Relaxed surfaces of Zr6Si2Ru (P-62m)

Miller indices refer to the conventional cell with roughly a = 7.6 Å, c = 3.4 Å. A slab's termination, or an adsorbate's site, needn't be the most stable one. Unless it was free, the lattice is the bulk crystal's, which may come from another functional.

A (11-20) slab (3 Ru, 6 Si and 18 Zr atoms), relaxed in r2SCAN with the first 9 atoms held:
27
Lattice="3.5607 0 0 0 13.1313 0 0 0 25.514" pbc="T T F"
Zr 0 1.693 11.291
Zr 0 11.438 11.291
Ru 1.78 0 12.268
Si 0 4.377 12.268
Si 0 8.754 12.268
Zr 1.78 6.566 12.921
Zr 1.78 2.717 13.837
Zr 1.78 10.414 13.837
Zr 0 0 14.223
Zr 0 4.797 7.605
Zr 0 8.334 7.605
Ru 1.78 6.566 8.108
Si 0 2.156 8.626
Si 0 10.975 8.626
Zr 1.78 0 9.029
Zr 1.78 3.899 10.06
Zr 1.78 9.232 10.06
Zr 0 6.566 10.336
Zr 0 4.846 15.136
Zr 0 8.285 15.136
Si 0 2.106 15.995
Si 0 11.025 15.995
Ru 1.78 6.566 16.284
Zr 1.78 0 16.616
Zr 1.78 3.681 17.347
Zr 1.78 9.45 17.347
Zr 0 6.566 18.02

A (11-21) slab (4 Ru, 8 Si and 24 Zr atoms), relaxed in r2SCAN with the first 18 atoms held:
36
Lattice="8.3759 0 0 -1.9174 8.1535 0 0 0 24.0835" pbc="T T F"
Zr 0.629 0.794 10.136
Ru 2.271 2.866 10.095
Zr 5.204 6.57 10.542
Zr 4.797 3.329 10.724
Zr 2.143 5.432 10.724
Zr 3.691 0.283 11.169
Zr -0.57 3.657 11.169
Si 6.458 1.104 11.393
Si -0.404 6.54 11.393
Zr 2.143 2.705 12.731
Ru 3.784 4.777 12.691
Zr 0.259 0.328 13.138
Zr 6.311 5.24 13.319
Zr 3.656 7.343 13.319
Zr 5.204 2.194 13.765
Zr 0.944 5.568 13.765
Si 3.027 0.297 13.988
Si -0.404 3.015 13.988
Ru 0.71 0.897 7.528
Zr 5.675 7.164 7.62
Zr 3.241 1.325 8.196
Zr 0.548 3.459 8.196
Zr 3.689 4.658 8.197
Si 6.446 4.639 8.706
Si 3.04 7.337 8.706
Zr 6.352 1.711 8.752
Zr 0.211 6.575 8.752
Ru 5.292 6.681 15.383
Zr 3.651 4.609 15.463
Zr 1.788 2.258 15.715
Zr 7.105 1.036 15.877
Zr -0.618 7.154 15.877
Zr 6.885 4.129 16.181
Zr 2.443 7.648 16.181
Si 4.708 2.287 16.553
Si 1.148 5.107 16.553

A (0001) slab (3 Ru, 6 Si and 18 Zr atoms), relaxed in r2SCAN with the first 9 atoms held:
27
Lattice="7.5814 0 0 -3.7907 6.5657 0 0 0 23.9017" pbc="T T F"
Zr 1.955 0 11.061
Zr -0.978 1.693 11.061
Si 3.791 2.189 11.061
Si 0 4.377 11.061
Zr 2.813 4.873 11.061
Ru 0 0 12.841
Zr 4.444 0 12.841
Zr 1.569 2.717 12.841
Zr -2.222 3.848 12.841
Zr 2.148 0 7.516
Zr -1.074 1.86 7.516
Zr 2.717 4.706 7.516
Si 3.791 2.189 7.699
Si 0 4.377 7.699
Ru 0 0 8.959
Zr 4.506 0 9.341
Zr 1.538 2.663 9.341
Zr -2.253 3.902 9.341
Zr 1.947 0 14.602
Zr -0.974 1.686 14.602
Zr 2.817 4.879 14.602
Si 3.791 2.189 14.694
Si 0 4.377 14.694
Zr 4.595 0 16.178
Zr 1.493 2.586 16.178
Zr -2.297 3.979 16.178
Ru 0 0 16.283

A (21-30) slab (5 Ru, 10 Si and 30 Zr atoms), relaxed in r2SCAN with the first 14 atoms held:
45
Lattice="3.5607 0 0 0 20.0585 0 0 0 26.5808" pbc="T T F"
Zr 1.78 4.792 11.209
Ru 1.78 14.327 11.636
Si 0 10.029 12.463
Zr 1.78 17.292 12.663
Zr 0 2.911 12.838
Si 0 5.731 13.29
Zr 1.78 8.003 13.518
Zr 0 19.644 13.478
Zr 0 14.697 13.556
Zr 1.78 11.956 13.69
Ru 1.78 1.433 14.118
Si 0 17.193 14.945
Zr 1.78 4.398 15.145
Zr 0 10.074 15.319
Si 0 15.767 7.769
Zr 0 8.778 7.95
Zr 1.78 2.77 7.976
Zr 0 0.359 8.512
Zr 0 5.243 8.516
Si 0 11.568 8.518
Zr 1.78 13.784 8.464
Zr 1.78 17.7 8.78
Ru 1.78 7.18 8.893
Si 0 2.823 10.056
Zr 1.78 10.115 10.222
Zr 0 15.855 10.449
Si 0 18.666 10.795
Zr 1.78 0.826 10.992
Zr 0 7.511 10.969
Zr 0 12.527 11.057
Si 0 12.926 15.727
Zr 0 1.772 15.967
Zr 0 6.774 16.034
Zr 1.78 15.172 16.063
Zr 1.78 19.065 16.155
Ru 1.78 8.803 16.922
Si 0 4.158 17.355
Zr 1.78 11.528 17.388
Zr 0 17.127 17.909
Si 0 0.029 18.075
Zr 1.78 2.189 18.32
Zr 1.78 5.924 18.443
Zr 0 13.963 18.425
Zr 0 8.581 18.698
Ru 1.78 15.651 19.123

A (10-11) slab (4 Ru, 8 Si and 24 Zr atoms), relaxed in r2SCAN with the first 14 atoms held:
36
Lattice="7.5814 0 0 3.7907 7.469 0 0 0 27.2505" pbc="T T F"
Zr 6.604 0.209 11.437
Si 7.581 7.243 11.673
Zr 4.444 2.546 12.195
Ru 7.581 2.546 12.195
Si 3.791 5.319 12.717
Zr 6.604 4.883 12.953
Zr 1.569 0.157 13.49
Zr 1.955 3.395 13.76
Zr 9.15 6.632 14.03
Zr 6.604 1.907 14.567
Si 3.791 1.471 14.803
Zr 4.444 4.244 15.325
Ru 7.581 4.244 15.325
Si 3.791 7.016 15.847
Zr 5.715 7.289 7.755
Zr 9.127 3.179 8.043
Zr 10.448 6.011 8.384
Si 7.707 5.494 8.551
Ru 7.605 0.894 8.867
Zr 4.417 0.76 9.22
Si 3.778 3.555 9.581
Zr 6.557 3.217 9.681
Zr 5.364 5.921 10.397
Zr 1.892 1.649 10.629
Zr 9.186 4.9 10.894
Zr 6.621 6.562 16.223
Zr 1.608 1.878 16.609
Zr 9.495 5.091 16.831
Zr 5.372 0.815 17.196
Zr 6.546 3.629 17.828
Si 3.777 3.209 17.957
Zr 4.319 6.127 18.322
Ru 7.652 5.971 18.544
Si 7.692 1.355 18.938
Zr 2.836 0.751 19.16
Zr 9.11 3.618 19.43

A (20-21) slab (5 Ru, 10 Si and 30 Zr atoms), relaxed in r2SCAN with the first 16 atoms held:
45
Lattice="7.5814 0 0 3.7907 9.6862 0 0 0 26.2768" pbc="T T F"
Zr 4.444 3.927 11.12
Ru 7.581 3.927 11.12
Zr 6.604 6.383 11.082
Zr 6.604 1.47 11.158
Si 3.791 1.134 11.523
Zr 9.15 8.387 11.536
Zr 9.536 5.236 12.327
Zr 1.569 2.085 13.118
Si 3.791 9.337 13.132
Zr 4.444 6.545 13.534
Ru 7.581 6.545 13.534
Zr 6.604 9.001 13.496
Zr 6.604 4.088 13.572
Zr 5.36 1.318 13.95
Si 3.791 3.752 13.936
Zr 9.536 7.854 14.741
Zr 1.87 0.042 7.69
Si 3.798 4.048 8.374
Zr 5.121 6.576 8.454
Ru 7.49 1.27 8.703
Zr 6.48 3.779 8.662
Zr 10.439 8.591 8.733
Zr 4.453 1.307 8.915
Si 7.568 8.146 9.033
Zr 9.319 5.778 9.278
Zr 1.906 2.588 9.835
Zr 5.381 9.154 10.679
Si 3.79 6.757 10.778
Si 7.572 2.283 15.525
Zr 9.131 4.711 15.511
Zr 4.442 9.176 15.919
Zr 2.841 1.98 15.997
Zr 6.595 6.757 16.019
Ru 7.684 9.135 16.095
Si 3.784 6.35 16.286
Zr 5.392 3.954 16.462
Zr 5.741 0.852 17.191
Zr 9.365 7.385 17.81
Si 7.647 5.069 17.982
Zr 8.231 2.274 18.159
Zr 2.811 4.521 18.299
Zr 6.469 9.44 18.333
Ru 3.692 2.221 18.404
Zr 5.073 6.634 18.599
Si 3.799 9.168 18.697

A (21-31) slab (6 Ru, 12 Si and 36 Zr atoms), relaxed in r2SCAN with the first 18 atoms held:
54
Lattice="8.3759 0 0 -0.4038 10.3936 0 0 0 26.5142" pbc="T T F"
Zr 1.773 4.547 11.572
Zr 6.718 6.511 11.713
Si 1.11 7.362 11.724
Zr 7.087 3.49 12.032
Ru 7.215 0.849 12.064
Si 4.541 4.73 12.403
Zr 1.366 1.454 12.557
Zr 5.17 9.246 12.621
Zr 4.375 1.883 12.906
Zr 3.287 7.046 13.608
Zr -0.144 9.009 13.749
Si 2.624 9.86 13.76
Ru 0.353 3.348 14.1
Zr 0.225 5.989 14.068
Si 6.055 7.229 14.439
Zr 2.88 3.953 14.593
Zr 7.087 1.351 14.657
Zr 5.889 4.382 14.942
Zr 6.823 9.933 7.725
Si 6.216 2.086 7.795
Zr 3.473 1.577 7.887
Zr 3.554 8.835 7.937
Ru 3.851 6.154 8.12
Zr 6.39 6.433 8.135
Si 1.107 10.007 8.393
Zr 2.129 4.322 8.509
Zr 0.934 7.242 9.015
Zr 0.229 1.965 9.475
Ru 5.51 8.499 9.521
Zr 5.131 3.965 9.654
Si 7.945 4.801 9.706
Zr 5.506 0.775 10.055
Si 2.963 2.247 10.385
Zr 3.674 6.726 10.53
Zr 7.794 9.367 10.604
Zr 2.475 9.737 10.876
Zr 4.82 9.553 15.668
Zr 1.803 1.112 15.761
Si 4.586 1.969 15.807
Zr 1.797 8.521 16.163
Ru 2.057 5.748 16.439
Si 7.552 9.803 16.414
Zr 0.264 3.953 16.823
Zr 4.49 6.565 16.782
Zr 7.456 7.012 16.847
Zr 3.496 3.628 17.648
Zr 6.755 1.641 17.662
Si 6.153 4.566 17.79
Zr 3.714 0.539 18.131
Ru 3.342 8.444 18.313
Si 1.332 2.007 18.452
Zr 5.875 8.915 18.597
Zr 1.462 6.599 18.704
Zr 0.51 9.71 18.71
